Relaxed crystal structures

Ag3CrO4Cl (P4/nmm), relaxed in r2SCAN:
{"group": "P4/nmm", "origin": 2, "cell": {"a": 7.357, "c": 5.265}, "sites": [["Ag", "2c", 0.25, 0.25, 0.3827], ["Ag", "4d", 0, 0, 0], ["Cr", "2b", 0.75, 0.25, 0.5], ["Cl", "2c", 0.25, 0.25, 0.8613], ["O", "8i", 0.25, 0.5692, 0.3122]]}

Ag3VO4 (R-3), relaxed in r2SCAN:
{"group": "R-3", "cell": {"a": 8.501, "c": 10.693}, "sites": [["Ag", "18f", 0.2588, 0.2709, 0.1123], ["V", "6c", 0, 0, 0.3243], ["O", "6c", 0, 0, 0.1603], ["O", "18f", 0.2019, 0.0213, 0.3746]]}

LiAg2VO4 (Fdd2), relaxed in r2SCAN:
{"group": "Fdd2", "cell": {"a": 5.248, "b": 18.183, "c": 9.923}, "sites": [["V", "8a", 0, 0, 0], ["Li", "8a", 0, 0, 0.2709], ["O", "16b", -0.1134, 0.0651, 0.1066], ["O", "16b", 0.2446, 0.0345, -0.1014], ["Ag", "16b", -0.0343, 0.1044, 0.5431]]}

Na2LiVO4 (Fdd2), relaxed in r2SCAN:
{"group": "Fdd2", "cell": {"a": 5.309, "b": 17.947, "c": 9.738}, "sites": [["V", "8a", 0, 0, 0], ["Li", "8a", 0, 0, 0.2811], ["O", "16b", -0.0896, 0.0694, 0.1075], ["O", "16b", 0.2332, 0.0345, -0.1061], ["Na", "16b", 0.0466, 0.0968, 0.7139]]}

Ag4VO4Cl (P4/nmm), relaxed in r2SCAN:
{"group": "P4/nmm", "origin": 2, "cell": {"a": 7.558, "c": 6.184}, "sites": [["Ag", "8j", 0.0307, 0.0307, 0.2258], ["V", "2b", 0.75, 0.25, 0.5], ["Cl", "2c", 0.25, 0.25, 0.0611], ["O", "8i", 0.25, 0.5633, 0.6594]]}

Ag6V2O7 (P1), relaxed in r2SCAN:
{"group": "P1", "cell": {"a": 5.083, "b": 6.782, "c": 6.577, "alpha": 79.69, "beta": 98.17, "gamma": 81.21}, "sites": [["Ag", "1a", 0.3, 0.125, 0.875], ["Ag", "1a", 0.8365, 0.2154, 0.0533], ["Ag", "1a", 0.2603, 0.8961, 0.2719], ["Ag", "1a", 0.7639, 0.8164, 0.0877], ["Ag", "1a", 0.2403, 0.7088, 0.9224], ["Ag", "1a", 0.8264, 0.0245, 0.689], ["V", "1a", 0.3131, 0.3349, 0.3744], ["V", "1a", 0.7676, 0.5611, 0.6506], ["O", "1a", 0.6099, 0.3742, 0.5422], ["O", "1a", 0.4381, 0.2762, 0.1644], ["O", "1a", 0.0709, 0.5397, 0.2822], ["O", "1a", 0.1857, 0.1311, 0.4914], ["O", "1a", 0.6572, 0.5683, 0.8829], ["O", "1a", 1.1038, 0.4821, 0.7188], ["O", "1a", 0.6814, 0.7954, 0.4846]]}
